Relaxed structures from a DFT study of an S vacancy near the interface of h-BN on monolayer MoS2

They can include metastable forms and reference structures, such as a clean host or a free molecule. Learned potentials proposed many of the starting structures, and made any amorphous part.

A reaction's end (B126HMo26N126S51, charge +1), relaxed in r2SCAN+rVV10:
330
Lattice="11.4384 0 0 0 19.8119 0 0 0 16.3476" pbc="T T T"
S 9.829 1.924 1.416
S 4.558 0.391 1.508
S 1.465 1.141 1.471
S 6.765 2.662 1.467
S 3.689 3.446 1.491
S 0.579 4.221 1.469
S 8.983 4.968 1.474
S 5.885 5.735 1.504
S 2.797 6.5 1.519
S 11.162 7.262 1.527
S 8.09 8.015 1.529
S 5.001 8.782 1.535
S 1.923 9.549 1.542
S 10.285 10.307 1.545
S 7.205 11.066 1.546
S 4.122 11.834 1.548
S 1.045 12.6 1.549
S 9.407 13.358 1.544
S 6.323 14.12 1.544
S 3.243 14.883 1.545
S 0.167 15.648 1.536
S 8.522 16.405 1.523
S 5.441 17.169 1.531
S 2.362 17.918 1.524
S 10.73 18.7 1.477
S 7.628 19.47 1.479
Mo 11.104 0.696 2.985
Mo 8.13 1.432 2.992
Mo 5.009 2.17 3.05
Mo 1.899 2.937 3.021
Mo 10.265 3.64 2.99
Mo 7.223 4.435 3.029
Mo 8.965 18.219 3.043
Mo 4.123 5.215 3.059
Mo 1.031 5.972 3.068
Mo 9.409 6.725 3.073
Mo 6.328 7.498 3.078
Mo 3.241 8.264 3.088
Mo 0.164 9.029 3.095
Mo 8.525 9.787 3.097
Mo 5.443 10.556 3.099
Mo 2.363 11.325 3.103
Mo 10.724 12.088 3.102
Mo 7.646 12.85 3.1
Mo 4.564 13.615 3.103
Mo 1.482 14.384 3.102
Mo 9.845 15.148 3.09
Mo 6.765 15.909 3.088
Mo 3.684 16.667 3.093
Mo 0.596 17.444 3.077
Mo 5.887 18.961 3.071
Mo 2.793 19.704 3.061
S 4.555 0.414 4.62
S 1.4 1.189 4.557
S 6.831 2.665 4.579
S 3.67 3.434 4.595
S 0.546 4.14 4.582
S 8.98 4.874 4.587
S 5.9 5.697 4.605
S 2.799 6.469 4.626
S 11.16 7.234 4.636
S 8.087 7.986 4.638
S 5.006 8.761 4.642
S 1.925 9.534 4.65
S 0.158 15.673 4.646
S 8.53 16.448 4.625
S 5.454 17.191 4.641
S 2.354 17.944 4.636
S 10.686 18.786 4.594
S 7.697 19.52 4.593
S 10.284 10.298 4.653
S 7.206 11.061 4.653
S 4.124 11.831 4.657
S 1.044 12.601 4.657
S 9.406 13.37 4.652
S 6.329 14.132 4.651
S 3.244 14.893 4.655
H 1.516 1.353 6.667
N 1.513 1.355 7.729
B 6.682 1.823 7.944
N 8.043 2.296 7.936
N 5.591 2.768 7.949
B 8.317 3.713 7.929
B 5.869 4.189 7.936
N 9.683 4.182 7.95
N 7.23 4.655 7.912
B 7.504 6.075 7.925
N 8.867 6.543 7.934
N 6.416 7.017 7.94
B 2.647 0.37 7.976
N 6.414 0.408 7.954
B 0.09 0.861 7.951
N 3.965 0.88 8.009
B 9.12 1.349 7.955
N 10.493 1.824 7.956
B 4.24 2.301 7.99
B 1.794 2.831 7.981
N 3.145 3.246 8.017
B 10.764 3.248 7.972
N 0.694 3.717 8.014
B 3.423 4.674 7.999
B 0.967 5.146 8.005
N 4.78 5.131 7.956
N 2.329 5.604 7.998
B 9.954 5.605 7.953
N 11.316 6.074 7.975
B 5.055 6.551 7.95
B 2.603 7.024 7.97
B 0.151 7.495 7.964
N 3.965 7.49 7.962
N 1.513 7.961 7.959
B 9.139 7.963 7.968
B 6.689 8.434 7.987
N 10.5 8.433 7.969
B 4.239 8.907 7.985
N 8.051 8.904 8.003
B 1.787 9.379 7.966
N 5.6 9.375 8.016
N 3.149 9.847 7.983
B 10.773 9.85 7.989
N 0.696 10.319 7.973
B 8.323 10.319 8.043
N 9.684 10.791 8.031
B 3.422 11.262 8.003
B 0.969 11.734 7.978
N 4.783 11.731 8.046
N 2.331 12.204 7.98
B 9.956 12.204 8.027
N 11.317 12.677 7.989
B 5.056 13.144 8.039
B 2.604 13.617 7.976
B 0.151 14.089 7.97
N 3.966 14.087 7.998
N 1.514 14.563 7.952
B 9.138 14.558 8.01
B 6.688 15.027 8.018
N 10.5 15.034 7.975
B 4.239 15.498 7.986
N 8.048 15.502 8
B 1.787 15.972 7.959
N 5.599 15.973 7.99
N 3.148 16.445 7.971
B 10.77 16.444 7.965
N 0.696 16.923 7.96
B 8.318 16.912 7.969
B 5.872 17.383 7.971
N 9.681 17.389 7.966
B 3.429 17.849 7.992
N 7.231 17.86 7.955
B 0.966 18.326 7.983
N 4.782 18.332 7.983
N 2.332 18.805 8.003
B 9.941 18.797 7.976
B 7.5 19.271 7.952
N 11.312 19.277 7.99
B 5.063 19.74 7.987
N 8.862 19.748 7.96
B 5.873 10.79 8.053
N 7.234 11.26 8.079
B 7.506 12.674 8.071
N 8.866 13.147 8.052
N 6.416 13.616 8.06
N 2.602 0.413 11.197
B 6.415 0.413 11.233
N 0.151 0.885 11.185
B 3.966 0.885 11.22
B 1.512 1.356 11.206
N 9.138 1.357 11.209
N 6.687 1.828 11.223
B 10.498 1.829 11.205
N 4.236 2.3 11.213
B 8.048 2.301 11.222
N 1.785 2.771 11.19
B 5.599 2.773 11.227
B 3.148 3.245 11.216
N 10.772 3.243 11.202
B 0.694 3.717 11.211
N 8.321 3.715 11.221
N 5.87 4.187 11.23
B 9.681 4.189 11.222
N 3.419 4.658 11.226
B 7.231 4.66 11.234
N 0.967 5.13 11.223
B 4.781 5.132 11.238
B 2.329 5.604 11.236
N 9.954 5.602 11.232
N 7.503 6.073 11.241
B 11.316 6.075 11.239
N 5.052 6.545 11.247
B 8.865 6.547 11.245
N 2.601 7.017 11.249
B 9.682 17.393 11.248
N 3.418 17.866 11.242
N 0.968 18.338 11.225
B 4.781 18.337 11.245
B 2.329 18.807 11.227
N 9.955 18.81 11.225
N 7.504 19.282 11.234
B 11.316 19.279 11.218
N 5.053 19.753 11.229
B 8.865 19.753 11.226
B 6.414 7.018 11.251
N 0.15 7.488 11.251
B 3.963 7.49 11.255
B 1.511 7.961 11.257
N 9.137 7.96 11.254
N 6.686 8.432 11.259
B 10.499 8.433 11.259
N 4.235 8.903 11.263
B 8.048 8.904 11.262
N 1.784 9.375 11.265
B 5.596 9.376 11.266
B 3.145 9.847 11.269
N 10.771 9.847 11.266
B 0.694 10.319 11.27
N 8.32 10.318 11.267
N 5.869 10.79 11.27
B 9.681 10.79 11.27
N 3.417 11.262 11.273
B 7.23 11.262 11.271
N 0.967 11.733 11.273
B 4.779 11.733 11.274
B 2.328 12.204 11.275
N 9.954 12.205 11.272
N 7.503 12.677 11.272
B 11.316 12.676 11.274
N 5.052 13.149 11.274
B 8.864 13.148 11.273
N 2.601 13.62 11.274
B 6.413 13.62 11.273
N 0.15 14.092 11.271
B 3.963 14.091 11.274
B 1.511 14.562 11.271
N 9.137 14.564 11.268
N 6.686 15.036 11.268
B 10.499 15.034 11.267
N 4.235 15.508 11.267
B 8.048 15.506 11.266
N 1.784 15.979 11.261
B 5.597 15.978 11.266
B 3.146 16.449 11.26
N 10.772 16.451 11.254
B 0.695 16.92 11.251
N 8.321 16.923 11.254
N 5.87 17.395 11.254
B 7.231 17.865 11.25
B 2.6 0.413 14.443
B 0.15 0.884 14.42
N 1.511 1.356 14.393
N 10.499 1.827 14.419
B 1.783 2.772 14.409
N 3.144 3.243 14.434
B 10.771 3.243 14.438
N 0.694 3.714 14.419
N 6.413 0.413 14.515
N 3.961 0.885 14.457
B 9.138 1.356 14.472
B 6.685 1.828 14.507
B 4.233 2.3 14.461
N 8.048 2.299 14.499
N 5.595 2.771 14.499
B 8.32 3.714 14.513
B 5.868 4.187 14.526
N 9.682 4.185 14.489
B 3.417 4.658 14.485
N 7.23 4.657 14.547
B 0.966 5.129 14.476
N 4.778 5.129 14.526
N 2.327 5.601 14.496
B 9.954 5.601 14.519
N 11.316 6.072 14.515
B 5.051 6.545 14.546
N 8.865 6.545 14.548
B 2.6 7.016 14.539
B 0.149 7.489 14.545
N 3.962 7.488 14.549
B 9.137 7.962 14.538
B 6.686 8.433 14.525
N 10.498 8.432 14.547
B 4.236 8.904 14.54
N 8.048 8.905 14.513
N 5.597 9.376 14.51
B 10.77 9.848 14.543
B 8.32 10.32 14.49
B 5.87 10.791 14.486
N 9.681 10.792 14.507
B 3.419 11.262 14.543
N 7.231 11.263 14.462
N 4.78 11.734 14.501
B 9.953 12.206 14.517
B 7.503 12.677 14.473
B 5.053 13.148 14.509
N 8.864 13.149 14.491
N 6.413 13.62 14.483
B 9.136 14.563 14.524
B 6.685 15.035 14.515
N 8.047 15.507 14.523
N 5.596 15.979 14.541
B 8.319 16.922 14.54
B 5.868 17.394 14.544
N 9.681 17.395 14.539
B 3.417 17.867 14.532
N 7.23 17.866 14.544
B 0.967 18.339 14.503
N 4.779 18.339 14.531
N 2.328 18.811 14.487
B 9.954 18.81 14.502
B 7.503 19.282 14.525
N 11.316 19.282 14.463
B 5.051 19.754 14.504
N 8.865 19.753 14.498
B 7.503 6.074 14.552
N 6.414 7.017 14.553
N 1.511 7.96 14.559
B 1.784 9.376 14.565
N 3.146 9.847 14.553
N 0.694 10.319 14.566
B 0.966 11.734 14.569
N 2.329 12.206 14.57
N 11.315 12.678 14.559
B 2.601 13.62 14.575
B 0.149 14.092 14.575
N 3.963 14.092 14.551
N 1.511 14.565 14.595
N 10.497 15.036 14.561
B 4.235 15.507 14.556
B 1.784 15.98 14.579
N 3.146 16.452 14.569
B 10.771 16.451 14.556
N 0.694 16.925 14.558

A reaction's end (B126HMo26N126S51, charge +1), relaxed in HSE06+D3(BJ):
330
Lattice="11.4384 0 0 0 19.8119 0 0 0 16.3476" pbc="T T T"
S 0.898 0.484 1.528
S 9.277 1.269 1.492
S 6.203 1.996 1.524
S 3.113 2.777 1.544
S 0.009 3.558 1.528
S 8.43 4.306 1.526
S 5.326 5.066 1.543
S 10.183 18.059 1.53
S 7.066 18.827 1.528
S 2.233 5.835 1.551
S 10.6 6.603 1.556
S 7.533 7.359 1.554
S 4.448 8.125 1.554
S 1.365 8.892 1.558
S 9.726 9.653 1.558
S 6.649 10.413 1.557
S 3.569 11.18 1.559
S 0.489 11.943 1.56
S 8.847 12.704 1.557
S 5.764 13.469 1.557
S 2.687 14.231 1.561
S 11.049 14.998 1.559
S 7.964 15.762 1.55
S 4.878 16.523 1.557
S 1.802 17.276 1.559
S 3.989 19.552 1.554
Mo 10.571 0.028 3.048
Mo 7.551 0.772 3.046
Mo 9.708 3.006 3.047
Mo 4.441 1.512 3.082
Mo 1.326 2.27 3.059
Mo 6.663 3.776 3.055
Mo 3.558 4.556 3.075
Mo 0.471 5.319 3.087
Mo 8.847 6.077 3.088
Mo 5.77 6.845 3.081
Mo 2.684 7.612 3.086
Mo 11.043 8.379 3.091
Mo 7.968 9.138 3.09
Mo 4.889 9.903 3.089
Mo 1.808 10.67 3.092
Mo 10.166 11.433 3.091
Mo 7.087 12.196 3.089
Mo 4.007 12.96 3.092
Mo 0.927 13.725 3.094
Mo 9.286 14.492 3.087
Mo 6.204 15.255 3.087
Mo 3.124 16.013 3.095
Mo 0.041 16.785 3.093
Mo 8.408 17.569 3.061
Mo 5.322 18.304 3.091
Mo 2.226 19.054 3.092
H 9.275 1.268 4.037
S 0.866 0.523 4.599
S 6.243 2.015 4.592
S 3.099 2.778 4.6
S 0.001 3.512 4.595
S 8.411 4.258 4.595
S 5.337 5.048 4.597
S 2.241 5.825 4.613
S 10.6 6.597 4.623
S 7.526 7.351 4.618
S 4.45 8.117 4.617
S 1.368 8.888 4.622
S 9.725 9.652 4.624
S 6.649 10.413 4.622
S 3.571 11.177 4.623
S 0.488 11.941 4.625
S 8.845 12.708 4.621
S 5.768 13.472 4.621
S 2.687 14.229 4.627
S 11.041 14.999 4.624
S 7.969 15.784 4.606
S 4.887 16.523 4.624
S 1.801 17.279 4.63
S 10.143 18.095 4.6
S 7.114 18.841 4.598
S 3.991 19.563 4.624
N 8.971 0.143 7.841
B 9.243 1.559 7.833
N 10.606 2.031 7.834
N 8.154 2.503 7.83
B 5.158 0.143 7.869
B 2.708 0.616 7.869
N 6.52 0.615 7.856
B 0.257 1.087 7.857
N 4.069 1.088 7.871
N 1.619 1.56 7.87
B 6.792 2.031 7.857
B 4.341 2.504 7.903
B 1.891 2.975 7.912
N 5.703 2.975 7.888
N 3.253 3.447 7.939
B 10.879 3.447 7.87
N 0.802 3.918 7.913
B 8.426 3.919 7.856
B 5.974 4.391 7.913
N 9.789 4.39 7.862
N 7.337 4.862 7.882
B 10.062 5.806 7.892
B 7.609 6.278 7.894
N 11.424 6.276 7.93
N 8.972 6.748 7.88
N 6.519 7.22 7.918
B 0.257 7.691 7.931
B 9.244 8.164 7.884
B 6.792 8.635 7.903
N 10.606 8.634 7.894
B 4.341 9.106 7.937
N 8.154 9.107 7.877
B 1.89 9.577 7.928
N 5.702 9.578 7.909
N 3.252 10.049 7.92
B 10.878 10.05 7.9
N 0.801 10.521 7.904
B 8.427 10.523 7.896
B 5.976 10.993 7.905
N 9.789 10.995 7.9
B 3.525 11.465 7.901
N 7.338 11.466 7.909
B 1.073 11.937 7.908
N 4.887 11.937 7.9
N 2.435 12.409 7.894
B 10.061 12.41 7.936
B 7.611 12.881 7.947
N 11.422 12.882 7.931
B 5.16 13.352 7.918
B 2.708 13.824 7.902
B 0.256 14.296 7.946
N 4.07 14.295 7.904
N 1.617 14.768 7.917
B 4.343 15.71 7.911
B 1.89 16.182 7.909
N 5.704 16.181 7.935
N 3.252 16.653 7.887
N 0.8 17.125 7.915
B 5.976 17.596 7.914
N 9.787 17.597 7.941
B 3.525 18.068 7.875
N 7.338 18.068 7.919
B 1.073 18.539 7.884
N 4.887 18.54 7.874
N 2.435 19.012 7.859
B 10.06 19.011 7.886
B 7.609 19.482 7.873
N 11.422 19.483 7.868
B 3.525 4.862 7.972
B 1.075 5.333 7.951
N 4.886 5.333 7.962
N 2.435 5.804 7.989
B 5.158 6.749 7.957
B 2.707 7.219 7.981
N 4.069 7.691 7.972
N 1.618 8.162 7.955
N 8.972 13.353 7.968
N 6.522 13.824 7.951
B 9.244 14.767 7.988
B 6.794 15.238 7.966
N 10.605 15.24 7.979
N 8.155 15.711 7.991
B 10.877 16.653 7.953
B 8.426 17.124 7.958
N 5.159 0.145 11.237
B 8.972 0.145 11.232
N 2.708 0.617 11.238
B 6.521 0.617 11.234
N 0.257 1.089 11.233
B 4.07 1.089 11.237
B 1.618 1.56 11.236
N 9.244 1.56 11.228
N 6.793 2.032 11.232
B 10.606 2.032 11.231
N 4.342 2.503 11.237
B 8.155 2.504 11.231
N 1.891 2.975 11.237
B 5.704 2.976 11.236
B 3.252 3.447 11.239
N 10.878 3.447 11.234
B 0.801 3.919 11.238
N 8.427 3.919 11.235
N 5.976 4.39 11.24
B 9.789 4.391 11.237
N 3.525 4.862 11.244
B 7.338 4.862 11.24
N 1.073 5.334 11.244
B 4.886 5.334 11.245
B 2.435 5.806 11.247
N 10.061 5.806 11.244
N 7.61 6.277 11.246
B 11.422 6.277 11.247
B 8.971 6.749 11.248
N 10.878 16.655 11.247
B 0.801 17.127 11.247
N 8.427 17.127 11.244
N 5.976 17.599 11.244
B 9.789 17.598 11.242
N 3.525 18.07 11.245
B 7.338 18.07 11.24
N 1.074 18.542 11.241
B 4.886 18.542 11.242
B 2.435 19.014 11.241
N 10.061 19.014 11.235
N 7.61 19.485 11.233
B 11.423 19.485 11.236
N 5.159 6.749 11.251
N 2.708 7.221 11.253
B 6.52 7.221 11.251
N 0.256 7.692 11.254
B 4.069 7.693 11.254
B 1.618 8.164 11.256
N 9.244 8.164 11.255
N 6.793 8.636 11.256
B 10.605 8.636 11.256
N 4.342 9.108 11.259
B 8.154 9.108 11.257
N 1.891 9.579 11.26
B 5.703 9.579 11.259
B 3.252 10.051 11.261
N 10.878 10.051 11.26
B 0.801 10.523 11.261
N 8.427 10.523 11.26
N 5.976 10.995 11.261
B 9.789 10.994 11.261
N 3.525 11.466 11.262
B 7.337 11.466 11.261
N 1.074 11.938 11.262
B 4.886 11.938 11.261
B 2.435 12.409 11.262
N 10.061 12.409 11.261
N 7.61 12.881 11.26
B 11.423 12.881 11.26
N 5.159 13.353 11.26
B 8.972 13.353 11.259
N 2.708 13.825 11.26
B 6.52 13.824 11.258
N 0.257 14.296 11.258
B 4.069 14.296 11.258
B 1.618 14.768 11.257
N 9.244 14.768 11.255
N 6.793 15.24 11.254
B 10.606 15.24 11.253
N 4.341 15.712 11.254
B 8.154 15.711 11.251
N 1.891 16.183 11.252
B 5.703 16.183 11.251
B 3.252 16.655 11.25
N 3.253 3.446 14.543
B 3.525 4.861 14.518
B 1.075 5.333 14.54
N 4.886 5.333 14.528
N 2.436 5.804 14.511
B 5.158 6.748 14.546
B 2.708 7.219 14.531
N 4.069 7.69 14.541
B 9.244 14.766 14.524
B 6.794 15.237 14.545
N 10.605 15.238 14.534
N 8.155 15.709 14.512
B 10.877 16.652 14.544
B 8.427 17.123 14.524
N 9.788 17.596 14.532
B 5.159 0.143 14.608
N 8.971 0.142 14.577
B 2.708 0.615 14.613
N 6.521 0.614 14.6
B 0.257 1.086 14.596
N 4.07 1.087 14.611
N 1.619 1.559 14.6
B 9.244 1.558 14.594
B 6.792 2.03 14.595
N 10.606 2.03 14.599
B 4.341 2.503 14.574
N 8.154 2.502 14.606
B 1.892 2.974 14.562
N 5.703 2.975 14.58
B 10.879 3.446 14.585
N 0.803 3.917 14.558
B 8.427 3.918 14.601
B 5.975 4.39 14.564
N 9.79 4.388 14.601
N 7.337 4.861 14.594
B 10.062 5.804 14.596
B 7.609 6.277 14.6
N 11.424 6.275 14.571
N 8.972 6.747 14.621
N 6.519 7.219 14.589
B 0.258 7.69 14.583
N 1.619 8.161 14.563
B 9.245 8.162 14.63
B 6.792 8.634 14.614
N 10.607 8.633 14.625
B 4.341 9.105 14.584
N 8.155 9.106 14.642
B 1.891 9.577 14.596
N 5.703 9.577 14.613
N 3.252 10.048 14.605
B 10.879 10.049 14.625
N 0.802 10.521 14.622
B 8.428 10.522 14.628
B 5.976 10.993 14.619
N 9.789 10.994 14.625
B 3.525 11.464 14.626
N 7.339 11.465 14.615
B 1.074 11.936 14.62
N 4.887 11.936 14.626
N 2.436 12.408 14.634
B 10.061 12.409 14.589
B 7.611 12.88 14.576
N 11.423 12.881 14.595
B 5.16 13.351 14.606
N 8.972 13.352 14.554
B 2.708 13.823 14.622
N 6.522 13.823 14.57
B 0.256 14.295 14.575
N 4.071 14.295 14.619
N 1.618 14.767 14.604
B 4.343 15.709 14.605
B 1.89 16.181 14.604
N 5.705 16.18 14.573
N 3.252 16.653 14.624
N 0.8 17.125 14.586
B 5.976 17.595 14.576
B 3.525 18.067 14.624
N 7.338 18.067 14.553
B 1.073 18.539 14.602
N 4.887 18.539 14.616
N 2.435 19.012 14.632
B 10.06 19.01 14.563
B 7.61 19.482 14.573
N 11.422 19.483 14.593

A reaction's end (B126HMo26N126S51, charge +1), relaxed in HSE06+D3(BJ):
330
Lattice="11.4384 0 0 0 19.8119 0 0 0 16.3476" pbc="T T T"
S 9.505 0.656 1.47
S 6.425 1.391 1.499
S 3.337 2.165 1.529
S 0.236 2.939 1.511
S 8.651 3.691 1.51
S 5.543 4.456 1.532
S 2.454 5.215 1.545
S 8.182 15.124 1.539
S 5.092 15.893 1.549
S 10.401 17.433 1.512
S 7.287 18.201 1.51
S 4.201 18.936 1.539
S 1.117 19.68 1.511
S 10.82 5.982 1.553
S 7.748 6.739 1.552
S 4.663 7.503 1.555
S 1.582 8.269 1.561
S 9.94 9.032 1.562
S 6.864 9.79 1.56
S 3.785 10.558 1.563
S 0.704 11.324 1.565
S 9.063 12.08 1.558
S 5.981 12.842 1.557
S 2.901 13.609 1.563
S 11.265 14.374 1.557
S 2.017 16.652 1.554
Mo 7.793 0.17 3.002
Mo 1.552 1.653 3.043
Mo 9.928 2.375 3.016
Mo 6.883 3.164 3.038
Mo 8.63 16.933 3.041
Mo 10.776 19.233 3.016
Mo 4.665 0.896 3.061
Mo 3.779 3.937 3.066
Mo 0.691 4.696 3.076
Mo 9.068 5.455 3.079
Mo 5.987 6.224 3.078
Mo 2.901 6.987 3.086
Mo 11.26 7.755 3.092
Mo 8.182 8.515 3.092
Mo 5.104 9.281 3.092
Mo 2.024 10.048 3.096
Mo 10.38 10.812 3.095
Mo 7.303 11.573 3.091
Mo 4.224 12.338 3.095
Mo 1.141 13.106 3.096
Mo 9.501 13.867 3.085
Mo 6.422 14.631 3.08
Mo 3.339 15.391 3.092
Mo 0.257 16.165 3.083
Mo 5.53 17.683 3.069
Mo 2.44 18.436 3.077
S 7.349 18.235 4.548
S 6.491 1.399 4.569
S 3.326 2.158 4.585
S 0.213 2.872 4.578
S 8.636 3.615 4.578
S 5.557 4.426 4.587
S 2.459 5.194 4.608
S 10.818 5.964 4.617
S 7.744 6.72 4.615
S 4.667 7.489 4.616
S 1.585 8.26 4.623
S 9.939 9.027 4.626
S 6.864 9.789 4.624
S 3.788 10.556 4.626
S 0.703 11.324 4.628
S 9.06 12.089 4.623
S 5.987 12.853 4.62
S 2.903 13.613 4.627
S 11.254 14.387 4.622
S 8.187 15.159 4.597
S 5.107 15.908 4.614
S 2.012 16.666 4.62
S 10.35 17.494 4.581
S 4.205 18.951 4.605
S 1.061 19.726 4.58
H 7.314 18.227 6.634
N 7.312 18.241 7.694
B 5.128 0.325 7.937
N 8.948 0.325 7.905
B 2.681 0.791 7.889
N 6.497 0.795 7.946
B 0.234 1.267 7.879
N 4.048 1.26 7.903
N 1.595 1.733 7.865
B 9.226 1.753 7.901
B 6.77 2.225 7.921
N 10.584 2.209 7.882
B 4.319 2.683 7.893
N 8.132 2.682 7.904
B 1.869 3.153 7.876
N 5.681 3.153 7.899
N 3.231 3.622 7.883
B 10.859 3.629 7.883
N 0.782 4.095 7.886
B 8.407 4.103 7.884
B 5.954 4.573 7.887
N 9.769 4.568 7.885
B 3.503 5.041 7.91
N 7.316 5.04 7.878
B 1.055 5.513 7.932
N 4.865 5.512 7.901
N 2.416 5.982 7.95
B 10.043 5.985 7.914
B 7.59 6.457 7.889
B 5.137 6.928 7.92
N 8.952 6.925 7.909
N 6.499 7.398 7.9
B 9.225 8.34 7.93
B 6.772 8.812 7.908
N 8.135 9.283 7.909
N 5.682 9.755 7.921
B 8.407 10.695 7.909
B 5.954 11.167 7.908
N 9.769 11.166 7.928
B 3.502 11.637 7.946
N 7.317 11.641 7.893
B 1.052 12.105 7.949
N 4.864 12.113 7.917
N 2.413 12.58 7.937
B 10.042 12.576 7.922
B 7.59 13.051 7.909
N 11.402 13.051 7.925
B 5.134 13.523 7.918
N 8.951 13.524 7.919
B 2.682 13.991 7.918
N 6.499 14.002 7.92
B 0.237 14.461 7.916
N 4.045 14.468 7.925
N 1.595 14.939 7.907
B 9.231 14.927 7.946
N 10.584 15.411 7.935
B 4.305 15.875 7.947
B 1.865 16.35 7.913
N 3.227 16.826 7.933
B 10.865 16.818 7.941
N 0.778 17.298 7.916
B 8.45 17.258 7.934
B 5.893 17.75 7.936
B 3.485 18.239 7.939
B 1.047 18.713 7.905
N 2.408 19.186 7.904
B 10.043 19.19 7.917
B 7.597 19.722 7.905
N 11.394 19.658 7.897
N 11.404 6.453 7.955
B 2.688 7.397 7.981
B 0.238 7.868 7.986
N 4.048 7.869 7.965
N 1.598 8.338 8.012
N 10.586 8.809 7.973
B 4.32 9.283 7.959
B 1.87 9.752 8
N 3.231 10.225 7.981
B 10.859 10.222 7.966
N 0.781 10.694 7.986
B 6.768 15.403 7.951
N 8.135 15.882 7.966
N 5.676 16.355 7.969
N 9.767 17.769 7.955
N 4.858 18.713 7.961
N 5.146 0.325 11.22
B 8.96 0.327 11.218
N 2.694 0.797 11.235
B 6.506 0.799 11.22
N 0.243 1.269 11.231
B 4.055 1.271 11.235
B 1.605 1.742 11.239
N 9.231 1.74 11.22
N 6.779 2.212 11.223
B 10.593 2.214 11.232
N 4.328 2.683 11.236
B 8.141 2.685 11.229
N 1.877 3.155 11.24
B 5.689 3.157 11.237
B 3.239 3.628 11.244
N 10.864 3.627 11.237
B 0.788 4.1 11.245
N 8.413 4.098 11.237
N 5.962 4.57 11.243
B 9.775 4.571 11.243
N 3.511 5.042 11.248
B 7.324 5.043 11.246
N 1.06 5.513 11.25
N 9.231 14.948 11.249
N 6.78 15.419 11.241
N 4.329 15.892 11.248
B 8.142 15.889 11.24
B 5.69 16.361 11.24
B 3.239 16.834 11.25
N 10.865 16.835 11.239
B 0.789 17.307 11.247
N 8.414 17.307 11.212
N 5.963 17.778 11.212
B 9.778 17.779 11.229
N 3.512 18.25 11.236
B 7.325 18.25 11.223
N 1.061 18.722 11.238
B 4.872 18.723 11.229
B 2.422 19.195 11.241
N 10.048 19.194 11.218
N 7.597 19.665 11.199
B 11.411 19.667 11.233
B 4.872 5.515 11.251
B 2.421 5.986 11.254
N 10.047 5.985 11.25
N 7.596 6.457 11.253
B 11.409 6.457 11.255
N 5.145 6.928 11.256
B 8.957 6.929 11.256
N 2.694 7.4 11.259
B 6.506 7.4 11.259
N 0.242 7.872 11.261
B 4.055 7.872 11.261
B 1.604 8.344 11.264
N 9.23 8.344 11.262
N 6.779 8.815 11.263
B 10.591 8.815 11.265
N 4.328 9.287 11.265
B 8.14 9.286 11.266
N 1.877 9.759 11.267
B 5.689 9.758 11.267
B 3.238 10.23 11.269
N 10.864 10.231 11.268
B 0.787 10.702 11.27
N 8.413 10.702 11.268
N 5.962 11.174 11.268
B 9.775 11.173 11.27
N 3.511 11.646 11.269
B 7.324 11.644 11.269
N 1.06 12.118 11.27
B 4.872 12.116 11.269
B 2.421 12.588 11.271
N 10.047 12.589 11.267
N 7.596 13.061 11.263
B 11.409 13.06 11.269
N 5.145 13.533 11.263
B 8.958 13.531 11.263
N 2.694 14.005 11.265
B 6.507 14.002 11.26
N 0.243 14.477 11.262
B 4.056 14.475 11.262
B 1.605 14.947 11.263
B 10.593 15.418 11.254
N 1.878 16.363 11.253
B 5.153 0.326 14.531
N 8.964 0.326 14.495
N 6.514 0.797 14.502
B 9.237 1.741 14.542
B 6.786 2.212 14.548
B 2.701 7.404 14.535
B 0.251 7.874 14.536
N 1.612 8.346 14.514
B 1.884 9.76 14.535
N 8.148 15.894 14.543
N 5.698 16.365 14.543
B 8.42 17.308 14.507
B 5.97 17.779 14.509
N 9.781 17.78 14.518
N 7.331 18.251 14.471
N 4.881 18.722 14.524
B 10.053 19.195 14.523
B 7.603 19.666 14.483
B 2.702 0.798 14.593
B 0.249 1.27 14.585
N 4.064 1.269 14.574
N 1.612 1.741 14.609
N 10.598 2.213 14.577
B 4.335 2.685 14.588
N 8.147 2.684 14.558
B 1.885 3.158 14.602
N 5.697 3.156 14.583
N 3.246 3.629 14.601
B 10.872 3.629 14.589
N 0.795 4.101 14.592
B 8.421 4.1 14.593
B 5.969 4.572 14.603
N 9.783 4.572 14.593
B 3.518 5.045 14.583
N 7.331 5.043 14.613
B 1.068 5.517 14.563
N 4.88 5.516 14.594
N 2.429 5.988 14.552
B 10.056 5.988 14.584
B 7.604 6.459 14.616
N 11.418 6.459 14.552
B 5.152 6.932 14.589
N 8.967 6.931 14.601
N 6.514 7.403 14.614
N 4.063 7.875 14.553
B 9.239 8.346 14.595
B 6.786 8.818 14.619
N 10.6 8.817 14.557
B 4.335 9.289 14.57
N 8.149 9.289 14.623
N 5.696 9.761 14.611
N 3.245 10.232 14.554
B 10.872 10.232 14.572
N 0.795 10.704 14.554
B 8.421 10.704 14.629
B 5.969 11.175 14.629
N 9.783 11.175 14.612
B 3.518 11.647 14.593
N 7.331 11.648 14.647
B 1.067 12.118 14.592
N 4.879 12.119 14.622
N 2.428 12.59 14.603
B 10.055 12.59 14.619
B 7.604 13.063 14.63
N 11.416 13.062 14.615
B 5.152 13.534 14.621
N 8.966 13.535 14.623
B 2.701 14.005 14.622
N 6.515 14.008 14.613
B 0.25 14.478 14.619
N 4.064 14.478 14.617
N 1.612 14.95 14.627
B 9.237 14.95 14.589
B 6.787 15.422 14.566
N 10.599 15.423 14.596
B 4.336 15.893 14.588
B 1.884 16.365 14.612
N 3.247 16.837 14.593
B 10.871 16.837 14.572
N 0.794 17.309 14.594
B 3.519 18.251 14.571
B 1.067 18.724 14.586
N 2.429 19.195 14.59
N 11.415 19.667 14.566
